Relaxed structures from a DFT study of CH3C adsorbed on Al/Ir-terminated IrAl(110)

They can include metastable forms and reference structures, such as a clean host or a free molecule. Learned potentials proposed many of the starting structures, and made any amorphous part.

A slab (Al32C2H3Ir32), relaxed in rev-vdW-DF2 with the first 32 atoms held:
69
Lattice="10.4141 0 0 -3.4714 9.8185 0 0 0 22.5" pbc="T T F"
Ir 0.868 1.227 6
Al 3.471 1.227 6
Ir 6.075 1.227 6
Al 8.678 1.227 6
Al 0 3.682 6
Ir 2.603 3.682 6
Al 5.207 3.682 6
Ir 7.81 3.682 6
Ir -0.868 6.136 6
Al 1.736 6.136 6
Ir 4.339 6.136 6
Al 6.943 6.136 6
Al -1.736 8.591 6
Ir 0.868 8.591 6
Al 3.471 8.591 6
Ir 6.075 8.591 6
Al 0 0 8.126
Ir 2.603 0 8.126
Al 5.207 0 8.126
Ir 7.81 0 8.126
Ir -0.868 2.455 8.126
Al 1.736 2.455 8.126
Ir 4.339 2.455 8.126
Al 6.943 2.455 8.126
Al -1.736 4.909 8.126
Ir 0.868 4.909 8.126
Al 3.471 4.909 8.126
Ir 6.075 4.909 8.126
Ir -2.603 7.364 8.126
Al 0 7.364 8.126
Ir 2.603 7.364 8.126
Al 5.207 7.364 8.126
Ir 0.872 1.224 10.203
Ir 6.044 1.239 10.22
Ir 2.624 3.657 10.218
Ir 7.789 3.707 10.22
Ir -0.872 6.14 10.203
Ir 4.369 6.125 10.219
Ir 0.863 8.594 10.203
Ir 6.08 8.588 10.203
Al 3.459 1.21 10.259
Al 8.681 1.225 10.278
Al -0.001 3.682 10.258
Al 5.207 3.682 10.286
Al 1.732 6.139 10.277
Al 6.955 6.154 10.259
Al -1.736 8.591 10.28
Al 3.471 8.592 10.258
Ir 2.62 0.022 12.287
Ir -0.835 2.469 12.275
Ir 0.837 4.894 12.273
Ir 7.794 7.34 12.287
Ir 2.608 7.398 12.274
Ir 4.336 9.783 12.274
Ir 4.396 2.534 12.427
Ir 6.018 4.827 12.43
Al 5.211 0.02 12.544
Al 10.408 0.004 12.505
Al 7.056 2.374 12.463
Al 1.757 2.466 12.546
Al 8.661 4.898 12.544
Al 3.359 4.988 12.454
Al 5.203 7.341 12.546
Al 0.007 7.358 12.505
C 5.205 3.682 13.817
C 5.178 3.697 15.298
H 4.253 4.209 15.625
H 5.142 2.677 15.711
H 6.032 4.249 15.72

A slab (Al32C2H3Ir32), relaxed in rev-vdW-DF2 with the first 32 atoms held:
69
Lattice="10.4141 0 0 -3.4714 9.8185 0 0 0 22.5" pbc="T T F"
Ir 0.868 1.227 6
Al 3.471 1.227 6
Ir 6.075 1.227 6
Al 8.678 1.227 6
Al 0 3.682 6
Ir 2.603 3.682 6
Al 5.207 3.682 6
Ir 7.81 3.682 6
Ir -0.868 6.136 6
Al 1.736 6.136 6
Ir 4.339 6.136 6
Al 6.943 6.136 6
Al -1.736 8.591 6
Ir 0.868 8.591 6
Al 3.471 8.591 6
Ir 6.075 8.591 6
Al 0 0 8.126
Ir 2.603 0 8.126
Al 5.207 0 8.126
Ir 7.81 0 8.126
Ir -0.868 2.455 8.126
Al 1.736 2.455 8.126
Ir 4.339 2.455 8.126
Al 6.943 2.455 8.126
Al -1.736 4.909 8.126
Ir 0.868 4.909 8.126
Al 3.471 4.909 8.126
Ir 6.075 4.909 8.126
Ir -2.603 7.364 8.126
Al 0 7.364 8.126
Ir 2.603 7.364 8.126
Al 5.207 7.364 8.126
Ir 0.889 1.203 10.22
Ir 6.054 1.252 10.219
Ir 2.634 3.67 10.22
Ir 7.806 3.686 10.203
Ir -0.873 6.14 10.203
Ir 4.344 6.134 10.203
Ir 0.838 8.602 10.218
Ir 6.079 8.588 10.203
Al 3.472 1.227 10.285
Al 8.679 1.228 10.258
Al -0.003 3.684 10.278
Al 5.22 3.7 10.258
Al 1.736 6.136 10.258
Al 6.943 6.137 10.28
Al -1.748 8.573 10.258
Al 3.475 8.589 10.277
Ir 7.841 0.015 12.274
Ir 9.514 2.44 12.274
Ir 0.871 4.945 12.274
Ir 6.058 4.886 12.287
Ir 2.599 7.33 12.274
Ir -2.588 7.388 12.287
Ir 2.66 0.081 12.428
Ir 4.282 2.374 12.428
Al 0.017 0.011 12.543
Al 6.922 2.443 12.546
Al 1.621 2.535 12.464
Al -1.73 4.905 12.504
Al 3.466 4.889 12.543
Al 0.004 7.388 12.546
Al 5.2 7.369 12.505
Al 1.847 9.74 12.454
C 3.463 1.233 13.816
C 3.484 1.218 15.297
H 4.331 0.585 15.624
H 2.566 0.774 15.712
H 3.646 2.224 15.714

A slab (Al32C2H3Ir32), relaxed in rev-vdW-DF2 with the first 32 atoms held:
69
Lattice="10.4141 0 0 -3.4714 9.8185 0 0 0 22.5" pbc="T T F"
Ir 0.868 1.227 6
Al 3.471 1.227 6
Ir 6.075 1.227 6
Al 8.678 1.227 6
Al 0 3.682 6
Ir 2.603 3.682 6
Al 5.207 3.682 6
Ir 7.81 3.682 6
Ir -0.868 6.136 6
Al 1.736 6.136 6
Ir 4.339 6.136 6
Al 6.943 6.136 6
Al -1.736 8.591 6
Ir 0.868 8.591 6
Al 3.471 8.591 6
Ir 6.075 8.591 6
Al 0 0 8.126
Ir 2.603 0 8.126
Al 5.207 0 8.126
Ir 7.81 0 8.126
Ir -0.868 2.455 8.126
Al 1.736 2.455 8.126
Ir 4.339 2.455 8.126
Al 6.943 2.455 8.126
Al -1.736 4.909 8.126
Ir 0.868 4.909 8.126
Al 3.471 4.909 8.126
Ir 6.075 4.909 8.126
Ir -2.603 7.364 8.126
Al 0 7.364 8.126
Ir 2.603 7.364 8.126
Al 5.207 7.364 8.126
Ir 0.868 1.227 10.203
Ir 6.075 1.227 10.173
Ir 2.643 3.653 10.23
Ir 7.819 3.693 10.196
Ir -0.868 6.137 10.206
Ir 4.339 6.136 10.203
Ir 0.86 8.581 10.197
Ir 6.035 8.619 10.23
Al 3.478 1.216 10.296
Al 8.673 1.239 10.293
Al 0.019 3.689 10.258
Al 5.22 3.681 10.293
Al 1.735 6.116 10.257
Al 6.943 6.157 10.257
Al -1.755 8.584 10.257
Al 3.458 8.594 10.296
Ir 7.695 0.089 12.319
Ir 4.461 2.375 12.32
Ir -0.81 2.493 12.27
Ir 0.898 4.887 12.276
Ir 6.091 4.977 12.27
Ir 2.588 7.292 12.27
Ir 7.78 7.385 12.276
Ir -0.931 9.78 12.271
Al 10.347 0.009 12.513
Al 1.801 2.445 12.51
Al 7.096 2.671 12.504
Al 3.502 4.849 12.513
Al -1.698 4.962 12.541
Al -0.04 7.308 12.541
Al 5.176 7.422 12.51
Al 1.575 9.591 12.514
C 6.069 1.22 13.459
C 6.078 1.233 14.986
H 6.548 0.32 15.384
H 5.053 1.291 15.386
H 6.637 2.092 15.395
